Relaxed crystal structures

BaCuTeF (P21/m), relaxed in r2SCAN:
{"group": "P2_1/m", "cell": {"a": 4.441, "b": 4.405, "c": 9.414, "beta": 88.41}, "sites": [["Ba", "2e", 0.2386, 0.25, 0.1566], ["Cu", "2e", 0.8082, 0.25, 0.4976], ["Te", "2e", 0.2798, 0.25, 0.6584], ["F", "2e", 0.749, 0.25, 0.0001]]}

Zn2TeS (R3m), relaxed in r2SCAN:
{"group": "R3m", "cell": {"a": 4.079, "c": 19.952}, "sites": [["Zn", "3a", 0, 0, 0], ["Zn", "3a", 0, 0, 0.4825], ["S", "3a", 0, 0, 0.1164], ["Te", "3a", 0, 0, 0.6148]]}

Zn4TeS3 (R3m), relaxed in r2SCAN:
{"group": "R3m", "cell": {"a": 3.942, "c": 38.658}, "sites": [["Zn", "3a", 0, 0, 0], ["Zn", "3a", 0, 0, 0.7448], ["Zn", "3a", 0, 0, 0.4904], ["Zn", "3a", 0, 0, 0.2361], ["S", "3a", 0, 0, 0.0598], ["S", "3a", 0, 0, 0.8053], ["S", "3a", 0, 0, 0.5509], ["Te", "3a", 0, 0, 0.3042]]}

Zn4TeS3 (P3m1), relaxed in r2SCAN:
{"group": "P3m1", "cell": {"a": 3.939, "c": 12.92}, "sites": [["Zn", "1b", "1/3", "2/3", 0], ["Zn", "1c", "2/3", "1/3", 0.2346], ["Zn", "1b", "1/3", "2/3", 0.4715], ["Zn", "1c", "2/3", "1/3", 0.7082], ["S", "1b", "1/3", "2/3", 0.1793], ["S", "1c", "2/3", "1/3", 0.416], ["S", "1b", "1/3", "2/3", 0.6529], ["Te", "1c", "2/3", "1/3", 0.9123]]}

MgZn3TeS3 (R3m), relaxed in r2SCANh:
{"group": "R3m", "cell": {"a": 3.991, "c": 39.224}, "sites": [["Zn", "3a", 0, 0, 0], ["Zn", "3a", 0, 0, 0.7432], ["Zn", "3a", 0, 0, 0.4872], ["Mg", "3a", 0, 0, 0.2339], ["S", "3a", 0, 0, 0.0592], ["S", "3a", 0, 0, 0.8029], ["S", "3a", 0, 0, 0.547], ["Te", "3a", 0, 0, 0.3051]]}

Mg2Zn3TeS4 (R3m), relaxed in r2SCAN:
{"group": "R3m", "cell": {"a": 3.997, "c": 48.883}, "sites": [["Zn", "3a", 0, 0, 0], ["Mg", "3a", 0, 0, 0.3966], ["Zn", "3a", 0, 0, 0.7944], ["Zn", "3a", 0, 0, 0.1896], ["Mg", "3a", 0, 0, 0.587], ["S", "3a", 0, 0, 0.0475], ["S", "3a", 0, 0, 0.4469], ["S", "3a", 0, 0, 0.8423], ["S", "3a", 0, 0, 0.2375], ["Te", "3a", 0, 0, 0.6441]]}

Mg2Zn3TeS4 (P1), relaxed in r2SCAN:
{"group": "P1", "cell": {"a": 6.927, "b": 6.884, "c": 5.662, "alpha": 114.04, "beta": 65.72, "gamma": 99.83}, "sites": [["Mg", "1a", 0.1045, 0.3341, 0.8238], ["Mg", "1a", 0.5024, 0.5092, 0.244], ["Zn", "1a", 0.322, 0.9023, 0.0588], ["Zn", "1a", 0.6793, 0.1064, 0.4792], ["Zn", "1a", 0.8932, 0.6912, 0.6155], ["Te", "1a", 0, 0, 0], ["S", "1a", 0.1999, 0.6112, 0.1991], ["S", "1a", 0.4123, 0.2022, 0.3888], ["S", "1a", 0.5963, 0.8078, 0.6089], ["S", "1a", 0.7902, 0.4103, 0.7815]]}

Mg2Zn3TeS4 (P21), relaxed in r2SCAN:
{"group": "P2_1", "cell": {"a": 6.946, "b": 6.474, "c": 10.581, "beta": 109.25}, "sites": [["Zn", "2a", 0.338, 0.007, 0.9857], ["Zn", "2a", 0.5455, 0.0093, 0.4134], ["Mg", "2a", 0.7483, 0.9461, 0.8061], ["Zn", "2a", 0.8964, 0.009, 0.2018], ["Mg", "2a", 0.1427, 0.0087, 0.5955], ["S", "2a", 0.3404, 0.37, -0.0082], ["S", "2a", 0.5278, 0.3712, 0.4035], ["Te", "2a", 0.7454, 0.3786, 0.8019], ["S", "2a", 0.9099, 0.3709, 0.2027], ["S", "2a", 0.1426, 0.389, 0.5984]]}
